Relaxed surfaces of ZnIn2S4 (Fd-3m)

Miller indices refer to the conventional cell with roughly a = 10.6 Å. A slab's termination, or an adsorbate's site, needn't be the most stable one. Unless it was free, the lattice is the bulk crystal's, which may come from another functional.

A (211) slab (20 In, 40 S and 10 Zn atoms), relaxed in r2SCAN+rVV10:
70
Lattice="7.4951 0 0 0 18.3591 0 0 0 25.2246" pbc="T T F"
S 3.891 1.879 6.853
S 7.23 1.993 6.892
In 1.818 1.767 7.872
S 5.58 17.15 7.861
S 5.574 7.995 8.141
Zn 5.567 1.317 8.205
S 1.827 7.85 8.24
S 1.819 17.338 8.426
S 0.129 13.679 8.938
S 3.522 13.69 8.936
Zn 5.571 5.888 9.074
In 3.813 16.141 9.13
In 7.333 16.126 9.141
S 3.701 4.669 9.363
S 7.444 4.678 9.373
In 3.687 9.069 9.418
In 7.462 9.068 9.419
In 5.57 13.092 10.081
In 1.828 6.103 10.168
S 1.829 10.668 10.329
S 5.574 10.643 10.431
Zn 1.827 13.03 10.446
S 1.826 1.803 10.513
S 5.571 1.681 10.63
Zn 1.822 17.933 10.887
In 3.716 3.261 11.498
In 7.43 3.26 11.499
S 0.067 7.678 11.521
S 3.589 7.675 11.519
S 3.727 16.799 11.572
S 7.414 16.799 11.577
Zn 5.576 7.094 12.493
S 5.573 13.628 12.507
In 5.566 0 12.612
S 1.827 4.669 12.572
In 1.828 9.18 12.612
S 5.573 4.731 12.718
Zn 5.576 11.265 12.732
S 1.827 13.69 12.653
S 7.414 1.56 13.647
S 3.727 1.56 13.653
S 0.067 10.681 13.704
S 3.589 10.684 13.706
In 3.716 15.098 13.727
In 7.43 15.099 13.726
Zn 1.822 0.426 14.338
S 5.571 16.678 14.594
S 1.826 16.556 14.712
Zn 1.827 5.329 14.778
S 5.574 7.716 14.794
S 1.829 7.691 14.895
In 5.57 5.268 15.144
In 1.828 12.256 15.056
In 3.687 9.29 15.806
In 7.462 9.291 15.806
S 3.701 13.69 15.861
S 7.444 13.682 15.851
In 3.813 2.218 16.094
In 7.333 2.234 16.084
Zn 5.571 12.471 16.15
S 0.129 4.68 16.286
S 3.522 4.669 16.288
S 1.819 1.021 16.799
S 1.827 10.509 16.985
Zn 5.567 17.042 17.02
S 5.574 10.364 17.084
S 5.58 1.209 17.364
In 1.818 16.592 17.352
S 7.23 16.366 18.333
S 3.891 16.48 18.371

A (210) slab (20 In, 40 S and 10 Zn atoms), relaxed in r2SCAN+rVV10 with the first 22 atoms held:
70
Lattice="10.5996 0 0 -5.2998 11.8507 0 0 0 26.2635" pbc="T T F"
Zn 6.625 2.963 11.336
S 7.99 1.131 11.947
In 0 1.185 11.928
S 2.609 1.24 11.91
In -2.65 7.11 11.928
S -0.041 7.092 11.874
S 5.34 7.129 11.983
Zn -1.325 11.258 12.521
S 0.041 3.537 13.059
In 2.65 3.555 13.114
S -2.691 9.426 13.132
S 2.691 9.535 13.095
In 5.3 9.481 13.114
S 5.259 3.573 13.168
Zn 1.325 7.703 13.706
S 5.259 11.833 14.244
In 7.95 0 14.299
S 2.691 5.871 14.317
In 5.3 5.925 14.299
S 7.909 5.98 14.28
S 5.34 0.018 14.353
Zn -1.325 4.148 14.891
S 2.97 3.369 6.877
S 7.617 3.726 6.999
In 5.17 3.984 7.54
S 2.858 0.047 8.202
S 5.403 6.339 8.234
Zn 8.48 2.095 8.334
S -0.23 5.943 8.343
S 2.332 11.836 8.269
In 7.855 5.812 8.506
In 5.241 0.235 8.87
In 2.482 2.484 9.145
S 2.606 8.416 9.307
S -0.099 2.372 9.534
S -2.451 8.31 9.548
In 0.157 8.096 9.615
Zn -3.372 10.382 9.58
S 5.146 2.56 9.674
Zn 3.92 6.612 10.092
In 2.667 10.604 10.629
In 0.003 4.743 10.681
S 2.573 4.672 10.668
S 7.984 4.761 10.808
S 0.056 10.53 10.784
S 5.294 10.7 10.774
S 7.91 2.358 15.43
In -2.601 8.302 15.422
S 5.351 8.251 15.445
S -0.028 8.442 15.45
In 5.288 2.304 15.559
S 2.691 2.434 15.591
Zn 1.066 0.696 16.25
In 2.446 4.828 16.597
S 2.593 10.533 16.65
S -2.668 10.698 16.641
S 5.059 4.778 16.732
S -0.04 4.69 16.853
In -0.027 10.734 16.877
Zn 3.833 8.692 17.297
In 8.273 1.029 17.579
S -2.554 6.895 17.635
In 0.083 7.122 17.59
S 5.75 1.194 17.897
Zn 5.774 6.59 17.896
S 2.513 6.901 18.116
S -0.029 1.09 18.197
In -2.908 9.184 18.625
S -0.42 9.269 19.034
S 5.348 8.481 19.144

A (311) slab (16 In, 32 S and 8 Zn atoms), relaxed in r2SCAN+rVV10 with the first 19 atoms held:
56
Lattice="7.4951 0 0 -3.7475 12.4292 0 0 0 27.1236" pbc="T T F"
Zn 5.621 0.565 11.601
S -1.874 10.7 11.939
S 0.057 4.502 12.037
S 3.69 4.502 12.037
S 1.874 10.665 12.013
In 1.874 6.215 12.8
S 1.874 1.764 13.586
S 0.057 7.927 13.562
S 3.69 7.927 13.562
S 5.621 1.73 13.66
Zn -1.874 11.864 13.998
In 0 3.39 14.398
In 3.748 3.39 14.398
In 1.874 9.604 14.398
Zn -1.874 7.345 14.797
S 1.874 5.05 15.135
S 5.621 5.015 15.209
S 0.057 11.282 15.233
S 3.69 11.282 15.233
S 3.847 6.836 6.901
S 5.515 0.701 7.037
S 1.815 0.813 7.305
Zn 1.668 11.178 8.129
In -0.149 2.119 8.181
In 3.792 2.238 8.179
In -2.316 8.324 8.18
S 5.673 3.955 8.531
Zn 2.673 6.115 8.667
S -0.256 9.985 8.684
S 1.936 3.947 8.783
S 3.672 10.255 8.864
In -1.903 11.886 9.534
S 3.686 1.073 10.426
S -1.862 7.338 10.424
S 0.072 1.125 10.478
S 1.923 7.407 10.451
Zn 5.643 4.852 10.703
In 1.886 2.864 11.226
In -0.022 9.047 11.228
In 3.753 9.06 11.296
In 5.532 0.494 16.111
S -0.138 2.25 16.753
S 3.825 2.336 16.816
S -1.806 8.566 16.754
S 1.96 8.522 16.887
Zn 2.049 6.198 17.341
Zn 1.857 1.25 17.371
In 3.848 10.277 17.524
In 5.707 4.168 17.578
In 0.062 10.122 18.036
S 1.948 11.744 18.392
S -1.879 11.786 18.524
S 0.181 5.379 18.572
S 3.987 5.624 18.701
In -1.524 7.186 18.869
S -0.576 8.953 20.14

A (311) slab (32 In, 64 S and 16 Zn atoms), relaxed in r2SCAN+rVV10:
112
Lattice="12.9818 0 0 4.3273 14.352 0 0 0 27.1236" pbc="T T F"
S 7.558 1.902 7.521
S 10.673 12.174 7.518
S 8.85 5.184 7.725
S 9.916 8.724 7.722
S 3.516 8.705 7.845
S 1.415 1.552 7.862
S 4.536 12.419 8
S 2.306 5.089 8.089
In 7.989 7.375 8.135
In 11.131 14.257 8.557
In 10.846 6.512 8.747
Zn 12.489 2.027 8.988
In 3.255 2.879 9.01
In 4.123 6.536 9.008
Zn 14.615 9.361 8.976
In 5.212 10.229 8.99
Zn 9.834 10.808 9.05
In 6.502 13.743 9.001
Zn 7.67 3.485 9.066
S 10.765 0.669 9.394
S 14.053 11.476 9.383
S 11.958 4.282 9.519
S 13.03 7.706 9.513
S 4.388 0.626 9.557
S 5.384 4.318 9.578
S 7.49 11.371 9.57
S 6.303 7.89 9.728
In 16.112 12.817 10.123
In 14.097 5.462 10.354
S 9.801 6.825 11.098
S 11.848 14.05 11.051
S 8.673 3.293 11.206
S 10.822 10.398 11.169
S 5.345 13.986 11.247
S 2.205 3.273 11.301
S 3.198 6.785 11.327
S 4.26 10.558 11.276
Zn 5.344 0.341 11.721
In 9.732 0.999 11.717
Zn 7.615 7.494 11.747
In 12.965 11.75 11.685
In 10.827 4.527 11.918
In 11.922 8.167 11.894
In 4.377 4.524 12.037
In 6.456 11.777 12.018
Zn 3.23 8.84 12.482
S 15.043 13.089 12.527
Zn 1.133 1.578 12.571
S 12.919 5.879 12.64
S 11.852 2.286 12.714
S 13.971 9.505 12.703
S 7.564 9.535 12.84
S 5.386 2.337 12.946
S 6.483 5.812 12.874
S 8.558 13.015 12.91
In 9.734 10.818 13.525
In 7.575 3.534 13.598
S 8.752 1.337 14.213
S 10.826 8.539 14.25
S 11.923 12.015 14.177
S 9.745 4.817 14.283
S 3.338 4.847 14.421
S 5.457 12.066 14.41
S 4.39 8.473 14.484
S 2.266 1.263 14.597
Zn 14.079 5.512 14.642
Zn 16.176 12.774 14.553
In 10.853 2.575 15.105
In 12.932 9.828 15.087
In 5.387 6.185 15.229
In 6.482 9.825 15.206
In 4.345 2.602 15.439
Zn 9.695 6.858 15.377
In 7.577 13.353 15.406
Zn 11.965 14.011 15.403
S 13.049 3.794 15.848
S 14.112 7.567 15.797
S 15.104 11.079 15.823
S 11.964 0.366 15.877
S 8.636 11.059 15.918
S 6.487 3.954 15.954
S 7.508 7.527 16.025
S 5.461 0.302 16.073
In 3.212 8.89 16.77
In 1.198 1.535 17.001
S 11.007 6.462 17.396
S 11.925 10.034 17.545
S 9.819 2.981 17.554
S 4.279 6.646 17.611
S 5.351 10.07 17.604
S 12.921 13.726 17.566
S 3.256 2.876 17.74
S 6.544 13.683 17.729
In 10.807 0.609 18.123
Zn 7.475 3.544 18.074
In 12.097 4.123 18.133
Zn 2.695 4.991 18.148
In 13.186 7.816 18.115
Zn 9.639 10.867 18.058
In 14.054 11.473 18.113
Zn 4.82 12.325 18.136
In 6.463 7.84 18.377
In 6.178 0.095 18.566
In 9.32 6.977 18.988
S 15.003 9.263 19.035
S 12.773 1.933 19.124
S 13.793 5.647 19.278
S 15.894 12.8 19.262
S 7.393 5.628 19.401
S 8.459 9.168 19.399
S 6.636 2.178 19.605
S 9.751 12.45 19.603

A (531) slab (24 In, 48 S and 12 Zn atoms), relaxed in r2SCAN+rVV10 with the first 33 atoms held:
84
Lattice="12.9818 0 0 -2.1636 12.8003 0 0 0 25.1587" pbc="T T F"
S 10.818 7.348 10.712
S 5.442 0.853 10.767
S 11.933 0.954 10.822
S 4.394 7.326 10.753
Zn 4.327 2.926 10.998
In 2.164 11.337 11.222
Zn 2.164 6.949 11.446
S 7.54 8.921 11.622
S 2.097 2.549 11.69
S 8.655 2.526 11.732
S 1.049 9.022 11.677
In 1.082 0.183 12.118
In 7.573 0.183 12.118
In 6.491 6.583 12.118
S 4.327 10.64 12.504
S 10.885 10.617 12.545
S 11.933 4.144 12.559
S 5.442 4.245 12.614
Zn 10.818 6.217 12.79
In 10.818 1.829 13.014
Zn 8.655 10.24 13.237
S 1.049 12.212 13.413
S 2.164 5.818 13.523
S 8.588 5.84 13.482
S 7.54 12.313 13.468
In 1.082 3.474 13.909
In 7.573 3.474 13.909
In 0 9.874 13.909
S 0 1.131 14.295
S 6.557 1.108 14.337
S 5.442 7.436 14.35
S -1.049 7.537 14.405
Zn 4.327 9.509 14.581
S 4.392 0.559 6.89
S 3.34 6.663 7.111
S 8.197 2.381 7.828
S 1.165 2.497 7.946
S -0.081 8.46 7.971
In 2.569 4.498 8.054
S 6.534 8.594 8.061
Zn 2.219 8.406 8.218
Zn 2.692 0.803 8.251
In 6.088 1.442 8.303
In 5.429 6.409 8.642
S 11.046 4.133 8.685
S 9.839 10.292 8.829
S 4.78 3.878 8.92
In -0.881 6.321 8.872
S 3.167 10.314 8.98
Zn 8.808 3.675 9.545
In 8.587 8.193 9.494
S 7.675 5.771 9.84
Zn 8.626 11.897 9.877
S 0.002 12.05 9.944
S 6.397 12.061 9.883
S 1.221 5.495 9.964
In 5.351 9.763 10.111
In -0.049 3.205 10.166
In -1.044 9.664 10.156
In 4.308 5.044 14.887
Zn 4.258 0.473 15.237
S 3.224 2.654 15.178
S 2.125 9.099 15.239
S 9.654 2.728 15.27
S 8.758 8.937 15.254
In 8.567 0.343 15.636
In 7.596 6.587 15.641
In 1.191 6.761 15.846
S 6.48 4.425 16.107
S -0.103 4.524 16.091
Zn 10.616 4.566 16.237
S -1.314 10.807 16.164
S 5.245 10.85 16.368
Zn -0.048 0.315 16.515
In 11.024 8.294 16.59
In 7.598 10.504 16.606
In 1.909 3.301 17.239
S 3.049 5.569 17.154
In 0.991 10.397 17.155
S 9.578 6.302 17.288
S 2.22 12.429 17.326
S 8.401 12.657 17.257
S 0.157 8.117 17.951
S 0.844 1.438 18.264
